Relaxed structures from a DFT study of Hf(OiPr)4 adsorbed on bare Co(0001)

They can include metastable forms and reference structures, such as a clean host or a free molecule. Learned potentials proposed many of the starting structures, and made any amorphous part.

A slab (C12Co112H28HfO4, net moment 200.2 μB), relaxed in r2SCAN+rVV10 with the first 56 atoms held:
157
Lattice="13.0347 0 0 -6.5174 11.2884 0 0 0 30" pbc="T T F"
Co 3.724 0.537 5
Co 10.242 0.537 5
Co -0.466 1.344 5
Co 6.052 1.344 5
Co 1.862 2.15 5
Co 8.38 2.15 5
Co 4.19 2.957 5
Co 10.707 2.957 5
Co 0 3.763 5
Co 6.517 3.763 5
Co 2.328 4.569 5
Co 8.845 4.569 5
Co -1.862 5.375 5
Co 4.655 5.375 5
Co 0.466 6.182 5
Co 6.983 6.182 5
Co -3.724 6.988 5
Co 2.793 6.988 5
Co -1.397 7.794 5
Co 5.121 7.794 5
Co 0.931 8.601 5
Co 7.448 8.601 5
Co -3.259 9.407 5
Co 3.259 9.407 5
Co -0.931 10.213 5
Co 5.586 10.213 5
Co -5.121 11.02 5
Co 1.397 11.02 5
Co 5.121 0.269 7.001
Co 11.638 0.269 7.001
Co 0.931 1.075 7.001
Co 7.448 1.075 7.001
Co 3.259 1.881 7.001
Co 9.776 1.881 7.001
Co -0.931 2.688 7.001
Co 5.586 2.688 7.001
Co 1.397 3.494 7.001
Co 7.914 3.494 7.001
Co 3.724 4.3 7.001
Co 10.242 4.3 7.001
Co -0.466 5.107 7.001
Co 6.052 5.107 7.001
Co 1.862 5.913 7.001
Co 8.38 5.913 7.001
Co -2.328 6.719 7.001
Co 4.19 6.719 7.001
Co 0 7.526 7.001
Co 6.517 7.526 7.001
Co -4.19 8.332 7.001
Co 2.328 8.332 7.001
Co -1.862 9.138 7.001
Co 4.655 9.138 7.001
Co 0.466 9.945 7.001
Co 6.983 9.945 7.001
Co -3.724 10.751 7.001
Co 2.793 10.751 7.001
Co 8.842 4.53 9.048
Co 6.965 6.215 9.026
Co -3.701 7.024 9.039
Co 5.592 10.215 9.048
Co 3.728 0.541 9.059
Co 10.238 0.549 9.054
Co 6.058 1.343 9.054
Co -0.455 1.35 9.056
Co 1.873 2.16 9.06
Co 8.374 2.178 9.115
Co 4.202 2.964 9.057
Co 10.725 2.953 9.054
Co 0.012 3.771 9.06
Co 6.546 3.769 9.072
Co 2.337 4.577 9.067
Co -1.861 5.379 9.051
Co 4.655 5.377 9.051
Co 0.474 6.189 9.062
Co 2.802 6.999 9.056
Co -1.38 7.797 9.06
Co 5.14 7.804 9.084
Co 0.94 8.608 9.065
Co 7.462 8.592 9.146
Co -3.266 9.401 9.084
Co 3.265 9.413 9.063
Co -0.93 10.215 9.056
Co -5.114 11.023 9.05
Co 1.401 11.028 9.057
Co 8.384 5.896 10.842
Co 5.117 0.268 10.981
Co 11.636 0.28 10.964
Co 0.942 1.097 10.976
Co 7.437 1.075 10.989
Co 3.263 1.891 10.986
Co 9.786 1.88 10.988
Co -0.922 2.698 10.98
Co 5.598 2.7 10.967
Co 1.404 3.506 10.991
Co 3.738 4.307 10.988
Co 10.256 4.321 10.972
Co -0.457 5.111 10.981
Co 6.053 5.112 10.957
Co 1.862 5.92 10.986
Co -2.343 6.716 10.984
Co 4.194 6.733 10.978
Co -0.002 7.533 10.988
Co 2.333 8.331 10.993
Co -1.875 9.14 10.979
Co 4.647 9.143 10.983
Co 0.463 9.945 10.983
Co 6.967 10.006 10.977
Co -3.716 10.752 10.98
Co 2.787 10.756 10.982
Co 6.524 7.494 11.158
Co -4.19 8.285 11.175
Co 7.942 3.519 11.301
O 7.631 7.964 12.878
H 7.045 9.948 13
O 8.214 3.803 13.234
H 9.629 1.455 13.35
H 7.172 1.235 13.443
Hf 7.997 5.873 13.454
H -1.069 6.828 13.657
C 7.303 9.118 13.698
H 3.888 5.644 13.757
H -3.686 9.77 13.818
H 5.276 8.432 13.951
C 9.618 2.107 14.237
H 6.177 2.472 14.225
H 10.462 2.793 14.171
H 4.406 4.006 14.164
C 7.114 1.918 14.3
C 8.304 2.855 14.312
H -1.897 8.271 14.254
O 6.429 5.721 14.533
C -4.52 9.549 14.49
C 4.148 4.981 14.586
O -3.523 6.195 14.564
C -1.412 7.344 14.56
C 6.086 8.854 14.553
H -1.348 4.632 14.796
H 5.74 9.793 14.99
H 9.748 1.463 15.111
H -4.751 10.451 15.06
H 7.095 1.308 15.207
H 8.282 3.449 15.238
H 3.268 4.863 15.222
H -0.537 7.59 15.166
H -4.218 8.76 15.182
C -2.364 6.447 15.331
C 5.313 5.55 15.377
H 6.328 8.16 15.36
C -1.706 5.129 15.701
H 5.025 6.542 15.75
H 5.948 3.672 16.231
H -2.412 4.471 16.211
H -2.686 6.961 16.248
H -0.851 5.301 16.358
C 5.697 4.681 16.564
H 6.561 5.103 17.081
H 4.869 4.613 17.271

A slab (C12Co112H28HfO4, net moment 200.1 μB), relaxed in r2SCAN+rVV10 with the first 56 atoms held:
157
Lattice="13.0347 0 0 -6.5174 11.2884 0 0 0 30" pbc="T T F"
Co 3.724 0.537 5
Co 10.242 0.537 5
Co -0.466 1.344 5
Co 6.052 1.344 5
Co 1.862 2.15 5
Co 8.38 2.15 5
Co 4.19 2.957 5
Co 10.707 2.957 5
Co 0 3.763 5
Co 6.517 3.763 5
Co 2.328 4.569 5
Co 8.845 4.569 5
Co -1.862 5.375 5
Co 4.655 5.375 5
Co 0.466 6.182 5
Co 6.983 6.182 5
Co -3.724 6.988 5
Co 2.793 6.988 5
Co -1.397 7.794 5
Co 5.121 7.794 5
Co 0.931 8.601 5
Co 7.448 8.601 5
Co -3.259 9.407 5
Co 3.259 9.407 5
Co -0.931 10.213 5
Co 5.586 10.213 5
Co -5.121 11.02 5
Co 1.397 11.02 5
Co 5.121 0.269 7.001
Co 11.638 0.269 7.001
Co 0.931 1.075 7.001
Co 7.448 1.075 7.001
Co 3.259 1.881 7.001
Co 9.776 1.881 7.001
Co -0.931 2.688 7.001
Co 5.586 2.688 7.001
Co 1.397 3.494 7.001
Co 7.914 3.494 7.001
Co 3.724 4.3 7.001
Co 10.242 4.3 7.001
Co -0.466 5.107 7.001
Co 6.052 5.107 7.001
Co 1.862 5.913 7.001
Co 8.38 5.913 7.001
Co -2.328 6.719 7.001
Co 4.19 6.719 7.001
Co 0 7.526 7.001
Co 6.517 7.526 7.001
Co -4.19 8.332 7.001
Co 2.328 8.332 7.001
Co -1.862 9.138 7.001
Co 4.655 9.138 7.001
Co 0.466 9.945 7.001
Co 6.983 9.945 7.001
Co -3.724 10.751 7.001
Co 2.793 10.751 7.001
Co 6.06 1.345 9.048
Co 6.528 3.773 9.049
Co 4.664 5.385 9.049
Co -3.711 6.95 9.017
Co 7.412 8.61 9.02
Co 3.72 0.541 9.085
Co 10.246 0.546 9.071
Co -0.459 1.348 9.058
Co 1.865 2.16 9.058
Co 8.388 2.159 9.062
Co 4.196 2.962 9.052
Co 10.711 2.963 9.056
Co 0.005 3.769 9.065
Co 2.33 4.577 9.061
Co 8.843 4.584 9.085
Co -1.844 5.375 9.056
Co 0.47 6.19 9.059
Co 7.003 6.205 9.147
Co 2.801 6.994 9.062
Co -1.398 7.814 9.067
Co 5.137 7.795 9.085
Co 0.944 8.605 9.061
Co -3.225 9.441 9.071
Co 3.267 9.412 9.059
Co -0.924 10.205 9.088
Co 5.585 10.231 9.059
Co -5.099 11.018 9.067
Co 1.406 11.026 9.058
Co -4.203 8.306 10.808
Co 5.149 0.294 10.963
Co 11.649 0.268 10.991
Co 0.942 1.063 10.977
Co 7.465 1.074 10.983
Co 3.251 1.891 10.977
Co 9.784 1.892 10.995
Co -0.927 2.686 10.982
Co 5.586 2.687 10.967
Co 1.389 3.495 10.989
Co 7.924 3.493 10.984
Co 3.708 4.301 10.973
Co 10.234 4.304 10.978
Co -0.469 5.118 10.985
Co 6.014 5.066 10.975
Co 1.856 5.914 10.989
Co -2.336 6.73 10.973
Co 4.187 6.726 10.981
Co -0.012 7.538 10.98
Co 2.338 8.333 10.992
Co 4.661 9.13 10.983
Co 0.481 9.939 10.982
Co 6.996 9.934 10.976
Co 2.801 10.754 10.991
Co -1.876 9.146 11.146
Co -3.713 10.732 11.126
Co 8.398 5.943 11.173
Co 6.548 7.553 11.167
O 7.428 6.715 12.895
O -2.834 9.911 12.904
H 5.024 0.186 13.033
H 6.071 5.159 13.006
Hf -4.201 8.315 13.388
H -0.13 0.233 13.55
H -2.421 4.824 13.74
C 6.615 5.831 13.709
C -2.074 10.833 13.732
H 2.821 0.95 13.841
H -0.957 5.816 13.789
H 4.997 7.248 13.799
H 8.252 4.463 13.991
H -0.483 9.407 13.972
C -1.703 5.306 14.408
O 7.59 9.346 14.403
C 3.513 0.437 14.515
C 5.58 6.617 14.477
O -3.088 7.267 14.544
C 12.906 0.138 14.641
C 7.484 4.964 14.586
C -1.091 10.076 14.589
H 5.584 9.451 14.697
H 11.976 0.568 15.017
H 0.708 0.717 15.036
H -1.199 4.531 14.991
H 4.895 5.932 14.981
C 6.49 9.966 15.042
H 4.091 1.189 15.057
H 6.872 4.201 15.073
H -0.426 10.776 15.098
H 6.061 7.248 15.226
H -3.584 11.141 15.232
C -2.394 6.305 15.318
H -1.618 9.484 15.336
H 7.965 5.567 15.358
H -0.605 7.454 15.7
H -3.139 5.774 15.925
C -1.41 6.976 16.26
C 6.628 9.799 16.547
H 6.704 8.745 16.82
H -0.969 6.228 16.922
H -1.909 7.726 16.876
H -5.507 10.309 16.898
H 5.765 10.228 17.06

A slab (C12Co112H28HfO4, net moment 199.9 μB), relaxed in r2SCAN+rVV10 with the first 56 atoms held:
157
Lattice="13.0347 0 0 -6.5174 11.2884 0 0 0 30" pbc="T T F"
Co 3.724 0.537 5
Co 10.242 0.537 5
Co -0.466 1.344 5
Co 6.052 1.344 5
Co 1.862 2.15 5
Co 8.38 2.15 5
Co 4.19 2.957 5
Co 10.707 2.957 5
Co 0 3.763 5
Co 6.517 3.763 5
Co 2.328 4.569 5
Co 8.845 4.569 5
Co -1.862 5.375 5
Co 4.655 5.375 5
Co 0.466 6.182 5
Co 6.983 6.182 5
Co -3.724 6.988 5
Co 2.793 6.988 5
Co -1.397 7.794 5
Co 5.121 7.794 5
Co 0.931 8.601 5
Co 7.448 8.601 5
Co -3.259 9.407 5
Co 3.259 9.407 5
Co -0.931 10.213 5
Co 5.586 10.213 5
Co -5.121 11.02 5
Co 1.397 11.02 5
Co 5.121 0.269 7.001
Co 11.638 0.269 7.001
Co 0.931 1.075 7.001
Co 7.448 1.075 7.001
Co 3.259 1.881 7.001
Co 9.776 1.881 7.001
Co -0.931 2.688 7.001
Co 5.586 2.688 7.001
Co 1.397 3.494 7.001
Co 7.914 3.494 7.001
Co 3.724 4.3 7.001
Co 10.242 4.3 7.001
Co -0.466 5.107 7.001
Co 6.052 5.107 7.001
Co 1.862 5.913 7.001
Co 8.38 5.913 7.001
Co -2.328 6.719 7.001
Co 4.19 6.719 7.001
Co 0 7.526 7.001
Co 6.517 7.526 7.001
Co -4.19 8.332 7.001
Co 2.328 8.332 7.001
Co -1.862 9.138 7.001
Co 4.655 9.138 7.001
Co 0.466 9.945 7.001
Co 6.983 9.945 7.001
Co -3.724 10.751 7.001
Co 2.793 10.751 7.001
Co 6.056 1.349 9.047
Co -0.464 1.351 9.048
Co 1.865 2.167 9.047
Co 8.853 4.573 9.048
Co -1.857 5.386 9.048
Co 6.982 6.183 9.048
Co 0.945 8.606 9.05
Co 5.595 10.221 9.048
Co 1.404 11.03 9.049
Co 3.716 0.53 9.077
Co 10.247 0.547 9.059
Co 8.388 2.156 9.058
Co 4.2 2.966 9.051
Co 10.711 2.963 9.059
Co 0.002 3.773 9.059
Co 6.524 3.766 9.058
Co 2.334 4.58 9.059
Co 4.658 5.383 9.058
Co 0.47 6.186 9.052
Co -3.727 7.011 9.086
Co 2.8 6.995 9.059
Co -1.398 7.822 9.079
Co 5.123 7.805 9.051
Co 7.473 8.604 9.078
Co 3.267 9.417 9.059
Co -0.936 10.205 9.086
Co -5.097 11.026 9.087
Co -3.254 9.415 9.19
Co 5.124 0.297 10.956
Co 11.635 0.275 10.98
Co 0.902 1.121 10.953
Co 7.455 1.084 10.978
Co 3.267 1.926 10.951
Co 9.779 1.885 10.993
Co -0.942 2.704 10.981
Co 5.593 2.693 10.985
Co 1.396 3.518 10.976
Co 7.913 3.479 10.981
Co 3.726 4.313 10.989
Co 10.246 4.298 10.978
Co -0.465 5.109 10.987
Co 6.04 5.098 10.976
Co 1.87 5.916 10.99
Co 8.366 5.867 10.953
Co -2.306 6.711 10.958
Co 4.185 6.72 10.989
Co 0.032 7.508 10.958
Co 6.482 7.514 10.954
Co 2.347 8.331 10.979
Co 4.654 9.146 10.986
Co 6.964 9.941 10.959
Co 0.516 9.958 10.956
Co 2.812 10.762 10.982
Co -4.224 8.273 11.144
Co -1.794 9.146 11.151
Co -3.761 10.815 11.151
H 1.154 1.44 13.03
H 8.134 5.857 13.001
H 0.61 9.725 13.025
O -4.401 7.836 13.268
O -1.365 9.209 13.274
O -4.067 11.152 13.257
Hf -3.283 9.4 13.719
H 5.895 0.411 13.827
C 8.291 6.569 13.841
C 1.609 0.856 13.858
H 6.2 7.06 13.899
C -0.118 9.607 13.857
H 3.235 2.251 14.033
H 6.457 10.793 13.994
H -2.689 5.974 14.064
H 0.496 7.573 14.16
C -0.264 10.95 14.541
C 0.493 0.196 14.637
C 6.976 6.694 14.577
C 2.466 1.804 14.667
C 9.44 6.044 14.675
C 0.388 8.491 14.743
H 7.218 0.002 14.923
H -0.209 0.95 15.001
H 9.211 5.044 15.05
H 6.662 5.722 14.962
H 1.856 2.608 15.085
H 1.363 8.749 15.162
H 7.073 7.392 15.412
H -0.968 10.886 15.375
H 2.953 1.267 15.487
H -3.403 6.702 15.527
H -5.623 10.938 15.494
H -0.313 8.309 15.562
O -3.32 9.457 15.634
H 7.467 9.24 17.026
C -3.443 9.658 17.028
H -3.576 10.737 17.194
H 8.488 7.849 17.423
H -1.305 9.744 17.359
H -2.017 8.136 17.558
C -4.666 8.926 17.554
C -2.175 9.203 17.729
H -4.802 9.13 18.618
H -2.253 9.372 18.805

A slab (C12Co112H28HfO4, net moment 200.3 μB), relaxed in r2SCAN+rVV10 with the first 56 atoms held:
157
Lattice="13.0347 0 0 -6.5174 11.2884 0 0 0 30" pbc="T T F"
Co 3.724 0.537 5
Co 10.242 0.537 5
Co -0.466 1.344 5
Co 6.052 1.344 5
Co 1.862 2.15 5
Co 8.38 2.15 5
Co 4.19 2.957 5
Co 10.707 2.957 5
Co 0 3.763 5
Co 6.517 3.763 5
Co 2.328 4.569 5
Co 8.845 4.569 5
Co -1.862 5.375 5
Co 4.655 5.375 5
Co 0.466 6.182 5
Co 6.983 6.182 5
Co -3.724 6.988 5
Co 2.793 6.988 5
Co -1.397 7.794 5
Co 5.121 7.794 5
Co 0.931 8.601 5
Co 7.448 8.601 5
Co -3.259 9.407 5
Co 3.259 9.407 5
Co -0.931 10.213 5
Co 5.586 10.213 5
Co -5.121 11.02 5
Co 1.397 11.02 5
Co 5.121 0.269 7.001
Co 11.638 0.269 7.001
Co 0.931 1.075 7.001
Co 7.448 1.075 7.001
Co 3.259 1.881 7.001
Co 9.776 1.881 7.001
Co -0.931 2.688 7.001
Co 5.586 2.688 7.001
Co 1.397 3.494 7.001
Co 7.914 3.494 7.001
Co 3.724 4.3 7.001
Co 10.242 4.3 7.001
Co -0.466 5.107 7.001
Co 6.052 5.107 7.001
Co 1.862 5.913 7.001
Co 8.38 5.913 7.001
Co -2.328 6.719 7.001
Co 4.19 6.719 7.001
Co 0 7.526 7.001
Co 6.517 7.526 7.001
Co -4.19 8.332 7.001
Co 2.328 8.332 7.001
Co -1.862 9.138 7.001
Co 4.655 9.138 7.001
Co 0.466 9.945 7.001
Co 6.983 9.945 7.001
Co -3.724 10.751 7.001
Co 2.793 10.751 7.001
Co 3.729 0.538 9.049
Co 8.869 4.57 9.043
Co 6.987 6.149 9.035
Co 5.103 7.823 8.989
Co 10.249 0.542 9.059
Co -0.462 1.353 9.059
Co 6.062 1.359 9.055
Co 1.869 2.155 9.052
Co 8.384 2.163 9.057
Co 4.2 2.964 9.055
Co 10.717 2.962 9.068
Co 0.008 3.769 9.064
Co 6.515 3.794 9.106
Co 2.344 4.576 9.055
Co -1.853 5.382 9.059
Co 4.691 5.386 9.1
Co 0.472 6.185 9.063
Co -3.725 7.004 9.056
Co 2.795 6.993 9.056
Co -1.386 7.799 9.059
Co 0.937 8.608 9.063
Co 7.475 8.621 9.093
Co -3.255 9.395 9.088
Co 3.258 9.42 9.067
Co -0.923 10.222 9.054
Co 5.606 10.216 9.075
Co -5.13 11.017 9.086
Co 1.404 11.03 9.069
Co 6.443 7.48 10.848
Co 11.652 0.249 10.986
Co 5.138 0.273 10.973
Co 0.924 1.085 10.976
Co 7.461 1.082 10.988
Co 3.263 1.895 10.969
Co 9.786 1.88 10.985
Co -0.932 2.686 10.992
Co 5.593 2.688 10.992
Co 1.394 3.496 10.978
Co 7.918 3.501 10.974
Co 3.729 4.303 10.988
Co 10.235 4.313 10.986
Co -0.467 5.106 10.989
Co 1.864 5.914 10.982
Co 8.374 5.931 10.956
Co -2.34 6.724 10.979
Co 4.179 6.736 10.972
Co -0.001 7.522 10.988
Co 2.319 8.339 10.987
Co -1.842 9.136 10.978
Co 4.673 9.122 10.985
Co 0.474 9.951 10.988
Co -3.7 10.78 10.959
Co 2.812 10.752 10.995
Co -4.21 8.328 11.14
Co 7 9.917 11.159
Co 6.074 5.142 11.379
O -5.029 9.101 12.888
H -3.913 10.836 13.018
O 5.995 5.455 13.29
H 3.756 3.899 13.407
H 5.929 2.686 13.466
Hf 6.806 7.388 13.469
H 2.949 7.667 13.605
H -2.456 8.883 13.562
H 4.225 9.796 13.747
C -4.271 10.037 13.706
H 9.635 4.869 13.799
H 7.346 3.41 14.242
H -6.055 11.13 14.198
C 6.266 3.278 14.329
C 4.043 4.456 14.311
H 3.547 5.426 14.292
C -3.067 9.372 14.328
C 5.548 4.611 14.368
O 5.392 8.258 14.412
H -2.403 6.166 14.468
C 2.994 8.233 14.542
H 2.104 8.864 14.593
C 4.25 9.081 14.588
C -3.058 5.331 14.731
C -5.198 10.682 14.708
O 8.049 6.759 14.791
H -2.451 10.124 14.826
H -3.379 8.622 15.054
H 6.05 2.7 15.231
H 3.68 3.889 15.172
H 1.847 0.177 15.257
H -2.477 4.593 15.288
H 5.819 5.141 15.292
H 2.978 7.53 15.379
H -5.56 9.939 15.423
C 8.792 5.822 15.545
H 8.133 4.969 15.759
C 4.364 9.849 15.892
H 5.25 10.482 15.9
H 3.487 10.484 16.031
H -3.105 7.246 16.713
H 4.426 9.152 16.732
C 9.21 6.44 16.87
H 8.342 6.845 17.392
H 9.679 5.688 17.507

The free adsorbate (C12H28HfO4), relaxed in r2SCAN+rVV10:
45
C12H28HfO4
Hf 0.074 0.064 0.449
C -3.799 -0.232 0.925
C -2.767 -0.189 2.04
C -2.629 -1.53 2.742
O -1.522 0.203 1.518
H -4.788 -0.484 1.314
H -3.515 -0.987 0.187
H -3.859 0.735 0.424
H -3.071 0.569 2.776
H -2.316 -2.292 2.025
H -3.578 -1.839 3.186
H -1.879 -1.471 3.532
C -0.995 -3.161 -1.564
C 0.4 -2.793 -1.085
C 1.308 -2.38 -2.232
O 0.316 -1.747 -0.148
H -1.629 -3.428 -0.718
H -0.963 -4.006 -2.255
H -1.445 -2.309 -2.08
H 0.841 -3.66 -0.574
H 2.298 -2.118 -1.858
H 0.888 -1.508 -2.739
H 1.415 -3.188 -2.959
C 3.628 -0.55 1.943
C 2.933 0.799 1.855
C 3.598 1.72 0.845
O 1.583 0.617 1.511
H 3.607 -1.043 0.967
H 3.119 -1.194 2.661
H 4.668 -0.435 2.252
H 2.961 1.278 2.843
H 3.583 1.258 -0.146
H 3.066 2.67 0.788
H 4.637 1.917 1.118
C 0.566 3.406 -1.685
C -0.383 2.251 -1.96
C -1.839 2.649 -1.779
O -0.076 1.176 -1.108
H 1.601 3.083 -1.801
H 0.429 3.764 -0.661
H 0.38 4.236 -2.37
H -0.234 1.908 -2.993
H -2.008 2.983 -0.753
H -2.493 1.798 -1.975
H -2.11 3.459 -2.458

A slab (C12Co112H28HfO4, net moment 186.3 μB), relaxed in rev-vdW-DF2 with the first 56 atoms held:
157
Lattice="13.0856 0 0 -6.5428 11.3324 0 0 0 30.117" pbc="T T F"
Co 3.738 0.539 5.019
Co 10.282 0.539 5.019
Co -0.468 1.349 5.019
Co 6.076 1.349 5.019
Co 1.869 2.158 5.019
Co 8.413 2.158 5.019
Co 4.206 2.969 5.019
Co 10.749 2.969 5.019
Co 0 3.778 5.019
Co 6.542 3.778 5.019
Co 2.337 4.587 5.019
Co 8.879 4.587 5.019
Co -1.869 5.396 5.019
Co 4.673 5.396 5.019
Co 0.468 6.206 5.019
Co 7.01 6.206 5.019
Co -3.739 7.015 5.019
Co 2.804 7.015 5.019
Co -1.402 7.824 5.019
Co 5.141 7.824 5.019
Co 0.935 8.634 5.019
Co 7.477 8.634 5.019
Co -3.272 9.444 5.019
Co 3.272 9.444 5.019
Co -0.935 10.253 5.019
Co 5.608 10.253 5.019
Co -5.141 11.063 5.019
Co 1.402 11.063 5.019
Co 5.141 0.27 7.028
Co 11.683 0.27 7.028
Co 0.935 1.079 7.028
Co 7.477 1.079 7.028
Co 3.272 1.888 7.028
Co 9.814 1.888 7.028
Co -0.935 2.698 7.028
Co 5.608 2.698 7.028
Co 1.402 3.508 7.028
Co 7.945 3.508 7.028
Co 3.738 4.317 7.028
Co 10.282 4.317 7.028
Co -0.468 5.127 7.028
Co 6.076 5.127 7.028
Co 1.869 5.936 7.028
Co 8.413 5.936 7.028
Co -2.337 6.745 7.028
Co 4.206 6.745 7.028
Co 0 7.555 7.028
Co 6.542 7.555 7.028
Co -4.206 8.364 7.028
Co 2.337 8.364 7.028
Co -1.869 9.174 7.028
Co 4.673 9.174 7.028
Co 0.468 9.984 7.028
Co 7.01 9.984 7.028
Co -3.739 10.793 7.028
Co 2.804 10.793 7.028
Co 3.746 0.54 9.072
Co 10.282 0.54 9.069
Co 6.082 1.349 9.073
Co -0.458 1.35 9.069
Co 1.879 2.163 9.073
Co 8.41 2.173 9.109
Co 4.216 2.971 9.072
Co 10.762 2.962 9.069
Co 0.01 3.779 9.074
Co 6.573 3.774 9.094
Co 8.881 4.548 9.056
Co 2.344 4.589 9.076
Co -1.864 5.396 9.069
Co 4.674 5.393 9.066
Co 0.476 6.207 9.075
Co 6.997 6.222 9.054
Co -3.718 7.041 9.052
Co 2.814 7.019 9.072
Co -1.388 7.826 9.075
Co 5.162 7.826 9.09
Co 0.942 8.636 9.078
Co 7.489 8.625 9.113
Co -3.276 9.432 9.096
Co 3.277 9.441 9.074
Co -0.933 10.251 9.072
Co 5.61 10.252 9.064
Co -5.129 11.066 9.064
Co 1.407 11.063 9.073
Co 8.439 5.912 10.881
Co 5.141 0.263 11.014
Co 11.686 0.279 11.004
Co 0.945 1.1 11.011
Co 7.474 1.067 11.014
Co 3.279 1.893 11.019
Co 9.834 1.879 11.011
Co -0.918 2.704 11.011
Co 5.608 2.699 11.006
Co 1.413 3.515 11.022
Co 3.748 4.322 11.016
Co 10.303 4.331 11.005
Co -0.456 5.129 11.016
Co 6.071 5.14 10.995
Co 1.876 5.942 11.018
Co -2.338 6.739 11.017
Co 4.213 6.753 11.013
Co 0.003 7.555 11.021
Co 2.341 8.364 11.023
Co -1.871 9.17 11.02
Co 4.667 9.184 11.01
Co 0.467 9.977 11.019
Co 7.004 10.034 10.986
Co -3.729 10.803 11.009
Co 2.805 10.789 11.014
Co 6.556 7.551 11.132
Co -4.21 8.327 11.14
Co 7.959 3.52 11.222
O 7.653 7.955 12.9
H 7.174 9.974 13.027
O 8.167 3.797 13.208
H 7.328 1.153 13.414
H 9.82 1.596 13.353
Hf 7.908 5.857 13.482
H 3.733 5.236 13.736
C 7.365 9.12 13.732
H -1.327 6.931 13.904
H 5.278 8.573 13.917
H -3.615 9.588 13.913
C 9.721 2.243 14.249
H 10.501 3.016 14.202
C 7.229 1.82 14.293
H 6.237 2.292 14.251
C 8.334 2.862 14.299
H -1.239 5.196 14.293
H 4.418 3.725 14.385
O 6.257 5.701 14.444
C 6.109 8.916 14.555
C -4.5 9.476 14.559
C 4.063 4.731 14.658
O 9.351 6.125 14.713
C -1.328 6.204 14.731
H 5.817 9.872 15.019
H 9.897 1.606 15.131
H -4.669 10.428 15.085
H 7.288 1.188 15.193
H 8.249 3.461 15.228
H 3.194 4.628 15.325
C 5.17 5.53 15.335
H -4.299 8.692 15.305
H -0.443 6.393 15.358
H 6.277 8.177 15.352
C -2.608 6.322 15.549
H 4.776 6.538 15.574
H -2.673 7.352 15.955
H 10.521 4.304 16.341
H 6.035 3.862 16.418
C 5.663 4.878 16.623
C -2.657 5.336 16.711
H 6.479 5.466 17.067
H 9.478 5.43 17.257
H 4.846 4.805 17.357
H -1.832 5.527 17.414
